Relaxed structures: Fm-3m AgCl(110) on Pnma GdScO3(100)

2 cells of AgCl(110) on 1 of GdScO3(100), with [001] along [001]; the film is strained by +1.7% and −0.9% in the plane and −0.8% along its normal. The learned potential PET-MAD placed the film on the substrate, for up to three pairs of terminations. DFT then relaxed up to 6 Å on each side of the interface, with the rest of the substrate held and the rest of the film rigid, and the same atoms of each slab alone.

The interface (24 Ag, 24 Cl, 14 Gd, 42 O and 14 Sc atoms), relaxed in r2SCAN+rVV10:
118
Lattice="5.4513 0 0 0 7.9097 0 0 0 56" pbc="T T F"
O 3.458 0.139 7.093
O 3.458 3.818 7.092
O 0.577 1.98 7.538
Gd 2.818 5.934 7.772
Sc 5.276 0.117 7.945
Sc 5.275 3.841 7.944
Gd 2.663 1.981 8.086
O 4.933 5.934 8.11
O 1.576 4.501 9.035
O 1.577 7.364 9.035
O 4.427 0.512 9.688
O 4.426 3.441 9.687
O 2.001 1.978 10.361
Gd 0.15 5.933 10.362
Sc 2.69 0.018 10.713
Sc 2.69 3.937 10.714
O 3.405 5.933 10.955
Gd 5.339 1.978 11.104
O 1.065 4.496 11.866
O 1.067 7.369 11.867
O 3.767 0.512 12.457
O 3.767 3.443 12.457
Gd 2.626 5.932 13.213
O 0.68 1.977 13.271
Sc 0 0 13.571
Sc 0 3.955 13.571
Gd 2.825 1.977 13.929
O 4.771 5.932 13.87
O 1.685 4.467 14.684
O 1.685 7.398 14.684
O 4.41 0.512 15.328
O 4.41 3.443 15.328
O 2.046 1.977 16.142
Gd 0.1 5.932 16.083
Sc 2.726 0 16.441
Sc 2.726 3.955 16.441
O 3.406 5.932 16.74
Gd 5.352 1.977 16.799
O 1.041 4.467 17.554
O 1.041 7.398 17.554
O 3.767 0.512 18.198
O 3.767 3.443 18.198
O 0.68 1.977 19.012
Gd 2.626 5.932 18.953
Sc 0 0 19.311
Sc 0 3.955 19.311
O 4.771 5.932 19.61
Gd 2.825 1.977 19.669
O 1.685 4.467 20.424
O 1.685 7.398 20.424
O 4.4 3.438 21.049
O 4.402 0.51 21.052
Gd 0.103 5.932 21.8
O 2.059 1.974 21.91
Sc 2.74 0.008 22.176
Sc 2.739 3.944 22.175
O 3.393 5.931 22.468
Gd 5.331 1.975 22.56
O 1.026 4.431 23.242
O 1.034 7.422 23.253
O 3.821 0.537 23.924
O 3.813 3.409 23.917
Gd 2.706 5.939 24.679
O 0.582 1.974 24.809
Sc 0.068 4.038 24.988
Sc 0.081 7.82 25.004
O 4.838 5.928 25.226
Gd 2.704 1.976 25.371
O 1.91 4.172 25.856
O 1.924 7.703 25.864
Cl 4.45 3.536 27.455
Cl 4.513 0.233 27.562
Ag 1.688 4.567 27.929
Ag 1.819 7.405 28.008
Ag 4.104 5.817 28.818
Cl 1.791 1.994 29.279
Ag 4.616 1.945 29.76
Cl 1.143 5.898 29.925
Ag 1.233 0.204 31.405
Cl 3.973 3.993 31.386
Cl 3.96 7.86 31.438
Ag 1.245 3.723 31.451
Cl 1.248 1.952 33.382
Ag 3.973 1.952 33.382
Cl 1.248 5.907 33.382
Ag 3.973 5.907 33.382
Ag 1.248 3.929 35.311
Cl 3.973 3.929 35.311
Ag 1.248 7.884 35.311
Cl 3.973 7.884 35.311
Cl 1.248 1.952 37.24
Ag 3.973 1.952 37.24
Cl 1.248 5.907 37.24
Ag 3.973 5.907 37.24
Ag 1.248 3.929 39.17
Cl 3.973 3.929 39.17
Ag 1.248 7.884 39.17
Cl 3.973 7.884 39.17
Cl 1.248 1.952 41.099
Ag 3.973 1.952 41.099
Cl 1.248 5.907 41.099
Ag 3.973 5.907 41.099
Ag 1.248 3.929 43.028
Cl 3.973 3.929 43.028
Ag 1.248 7.884 43.028
Cl 3.973 7.884 43.028
Ag 3.965 1.94 44.91
Ag 3.965 5.895 44.91
Cl 1.249 1.957 45.004
Cl 1.249 5.912 45.004
Cl 3.991 3.919 46.833
Cl 3.991 7.874 46.833
Ag 1.268 3.929 47.078
Ag 1.268 7.884 47.078
Ag 3.989 1.936 48.605
Ag 3.989 5.891 48.605
Cl 1.261 1.953 48.946
Cl 1.261 5.908 48.946

The strained slab of Fm-3m AgCl(110) alone (24 Ag and 24 Cl atoms), relaxed in r2SCAN+rVV10:
48
Lattice="5.4513 0 0 0 7.9097 0 0 0 34.56" pbc="T T F"
Cl 4.486 3.89 6.564
Cl 3.408 7.842 6.589
Ag 1.985 3.91 7.111
Ag 0.465 7.86 7.128
Ag 3.946 1.927 8.367
Ag 3.941 5.865 8.373
Cl 1.223 1.935 8.706
Cl 1.212 5.875 8.71
Cl 3.903 3.919 10.485
Cl 3.986 7.875 10.49
Ag 1.166 3.907 10.623
Ag 1.271 7.864 10.611
Cl 1.214 1.937 12.479
Ag 3.94 1.937 12.479
Cl 1.214 5.892 12.479
Ag 3.94 5.892 12.479
Ag 1.214 3.915 14.408
Cl 3.94 3.915 14.408
Ag 1.214 7.87 14.408
Cl 3.94 7.87 14.408
Cl 1.214 1.937 16.338
Ag 3.94 1.937 16.338
Cl 1.214 5.892 16.338
Ag 3.94 5.892 16.338
Ag 1.214 3.915 18.267
Cl 3.94 3.915 18.267
Ag 1.214 7.87 18.267
Cl 3.94 7.87 18.267
Cl 1.214 1.937 20.197
Ag 3.94 1.937 20.197
Cl 1.214 5.892 20.197
Ag 3.94 5.892 20.197
Ag 1.214 3.915 22.126
Cl 3.94 3.915 22.126
Ag 1.214 7.87 22.126
Cl 3.94 7.87 22.126
Ag 3.931 1.926 24.007
Ag 3.931 5.881 24.007
Cl 1.215 1.943 24.101
Cl 1.215 5.898 24.101
Cl 3.958 3.905 25.931
Cl 3.958 7.859 25.931
Ag 1.235 3.914 26.176
Ag 1.235 7.869 26.176
Ag 3.955 1.922 27.703
Ag 3.955 5.877 27.703
Cl 1.228 1.939 28.044
Cl 1.228 5.893 28.044
